Relaxed structures: Ir(001) on HfO2(101) (tetragonal zirconia structure)

The metal film is strained to fit the substrate, and the learned potential PET-MAD placed it. DFT then relaxed the substrate's upper half and the film's two nearest planes, with the rest of the film rigid.

The substrate's slab alone (24 Hf and 48 O atoms), relaxed in r2SCAN+rVV10:
72
Lattice="-6.2853 0 0 0 -14.2744 0 0 0 26.3017" pbc="T T F"
O -1.037 -12.677 5.5
O -1.037 -9.108 5.5
O -1.037 -5.54 5.5
O -1.037 -1.971 5.5
O -4.501 -10.75 5.749
O -4.501 -7.182 5.749
O -4.501 -3.613 5.749
O -4.501 -0.045 5.749
Hf -2.248 -14.212 6.448
Hf -5.469 -12.555 6.359
Hf -2.248 -10.643 6.448
Hf -5.469 -8.986 6.359
Hf -2.248 -7.074 6.448
Hf -5.469 -5.418 6.359
Hf -2.248 -3.506 6.448
Hf -5.469 -1.849 6.359
O -3.081 -12.484 7.045
O -3.081 -8.916 7.045
O -3.081 -5.347 7.045
O -3.081 -1.778 7.045
O -0.379 -10.83 7.266
O -0.379 -7.262 7.266
O -0.379 -3.693 7.266
O -0.379 -0.125 7.266
O -5.237 -12.607 8.417
O -5.237 -9.038 8.417
O -5.237 -5.47 8.417
O -5.237 -1.901 8.417
O -2.503 -10.706 8.719
O -2.503 -7.137 8.719
O -2.503 -3.569 8.719
O -2.503 0 8.719
Hf -3.349 -12.49 9.303
Hf -0.207 -10.706 9.303
Hf -3.349 -8.921 9.303
Hf -0.207 -7.137 9.303
Hf -3.349 -5.353 9.303
Hf -0.207 -3.569 9.303
Hf -3.349 -1.784 9.303
Hf -0.207 0 9.303
O -1.091 -12.494 9.901
O -1.091 -8.926 9.901
O -1.091 -5.357 9.901
O -1.091 -1.789 9.901
O -4.611 -10.822 10.186
O -4.611 -7.254 10.186
O -4.611 -3.685 10.186
O -4.611 -0.117 10.186
O -3.196 -12.612 11.343
O -3.196 -9.043 11.343
O -3.196 -5.475 11.343
O -3.196 -1.906 11.343
O -0.474 -10.707 11.558
O -0.474 -7.138 11.558
O -0.474 -3.57 11.558
O -0.474 -0.001 11.558
Hf -1.322 -12.44 12.152
Hf -4.387 -10.768 12.246
Hf -1.322 -8.871 12.152
Hf -4.387 -7.199 12.246
Hf -1.322 -5.303 12.152
Hf -4.387 -3.631 12.246
Hf -1.322 -1.734 12.152
Hf -4.387 -0.062 12.246
O -5.352 -12.535 12.861
O -5.352 -8.967 12.861
O -5.352 -5.398 12.861
O -5.352 -1.83 12.861
O -2.524 -10.879 13.096
O -2.524 -7.31 13.096
O -2.524 -3.742 13.096
O -2.524 -0.173 13.096

The strained film alone (48 Ir atoms), relaxed in r2SCAN+rVV10:
48
Lattice="-6.2853 0 0 0 -14.2744 0 0 0 26.3017" pbc="T T F"
Ir -0.938 -14.16 15.505
Ir -4.605 -12.97 15.505
Ir -1.986 -11.781 15.505
Ir -5.652 -10.591 15.505
Ir -3.033 -9.402 15.505
Ir -0.414 -8.212 15.505
Ir -4.081 -7.023 15.505
Ir -1.462 -5.833 15.505
Ir -5.128 -4.644 15.505
Ir -2.51 -3.454 15.505
Ir -6.176 -2.265 15.505
Ir -3.557 -1.075 15.505
Ir -2.77 -13.565 17.305
Ir -0.151 -12.376 17.305
Ir -3.818 -11.186 17.305
Ir -1.199 -9.996 17.305
Ir -4.865 -8.807 17.305
Ir -2.247 -7.617 17.305
Ir -5.913 -6.428 17.305
Ir -3.294 -5.238 17.305
Ir -0.675 -4.049 17.305
Ir -4.342 -2.859 17.305
Ir -1.723 -1.67 17.305
Ir -5.389 -0.48 17.305
Ir -0.937 -14.159 19.221
Ir -4.603 -12.969 19.221
Ir -1.985 -11.78 19.221
Ir -5.651 -10.59 19.221
Ir -3.032 -9.401 19.221
Ir -0.413 -8.211 19.221
Ir -4.08 -7.022 19.221
Ir -1.461 -5.832 19.221
Ir -5.127 -4.643 19.221
Ir -2.508 -3.453 19.221
Ir -6.175 -2.264 19.221
Ir -3.556 -1.074 19.221
Ir -2.77 -13.564 21.138
Ir -0.151 -12.375 21.138
Ir -3.818 -11.185 21.138
Ir -1.199 -9.996 21.138
Ir -4.865 -8.806 21.138
Ir -2.246 -7.617 21.138
Ir -5.913 -6.427 21.138
Ir -3.294 -5.237 21.138
Ir -0.675 -4.048 21.138
Ir -4.341 -2.858 21.138
Ir -1.723 -1.669 21.138
Ir -5.389 -0.479 21.138
